Computed properties of HfSe2IBr (C2)

HfSe2IBr was derived from ZrSe2I2 (C2/m; itself a constructed crystal) by replacing Zr by Hf, then replacing 50% of the I by Br in an ordered pattern.

The geometry is from r2SCAN+D3(BJ) (our DFT code, 500 eV cutoff) under symmetry constraints. Single-point runs followed with G0W0@HSE06 (VASP).

Computing times, on virtual CPUs of a shared Intel Xeon server
Method | k-points | One run
r2SCAN+D3(BJ) (our DFT code) | 4×4×4 | 3.2 min on 2 CPUs
r2SCAN+D3(BJ) (VASP) | 4×4×4 | not given
r2SCAN+D3(BJ)-ATM (our DFT code) | 4×4×4 | 3 min on 1 CPU
RS-DDH (our DFT code) | 2×2×2 | 1.8 min on 1 CPU
HSE06+D3(BJ) (our DFT code) | 3×3×3 | 3 min on 2 CPUs
G0W0@HSE06 (VASP) | 2×2×2 | not given
evGW0@r2SCAN (VASP) | 2×2×2 | not given
One run is the wall time to compute the 10-atom cell from scratch, at fixed geometry with those k-points, plus any analysis of its bands, orbitals and charges, which differs between methods. One run of RS-DDH (our DFT code) leaves out the run for its permittivity. Semilocal runs correct the energies, forces and stresses of HSE06+D3(BJ) (our DFT code) for a coarse k-mesh, and a single run's time leaves them out.

The G0W0@HSE06 k-mesh misses a band edge, which was reached by a step of 0.26 eV along the r2SCAN+D3(BJ) bands. Spin-orbit coupling is left out of the properties listed below, though the crystal holds I. The formation energy's elemental references include the Br2 molecule and the I2 molecule.

The crystal is monoclinic (C2). Its primitive cell in POSCAR format:
HfSe2IBr
1.0
3.7413 6.1309 0.0755
-7.182 -0.0669 0.0755
1.1869 -2.0918 6.8389
Se Hf Br I
4 2 2 2
Direct
0.1109 0.1108 0.3108
0.8892 0.8891 0.6892
0.3164 0.3145 0.1099
0.6855 0.6836 0.8901
0.8628 0.1372 0
0.1389 0.8611 0
0.039 0.4603 0.7821
0.5397 0.961 0.2179
0.9672 0.5495 0.2575
0.4505 0.0328 0.7425

Property | r2SCAN+D3(BJ) | G0W0@HSE06
Band gap (eV) | 1.54 | 2.68
Formation energy (eV/atom) | −1.225 | n/a
Volume per atom (Å³) | 30.17 | n/a

In r2SCAN+D3(BJ) the gap is nearly direct; the valence edge is mainly Se p; the conduction edge is mainly Se p and Hf d. The self-consistent evGW0@r2SCAN in the program VASP gives a band gap of 2.79 eV. BEEF-vdW in the program VASP disagrees on the volume per atom, giving 32.98 Å³.

At 0 K, r2SCAN+D3(BJ) finds no imaginary vibration at the zone centre. Its r2SCAN+D3(BJ) energy of mixing from HfSe2I2 and HfSe2Br2 in the C2/m structure is +10 meV/atom.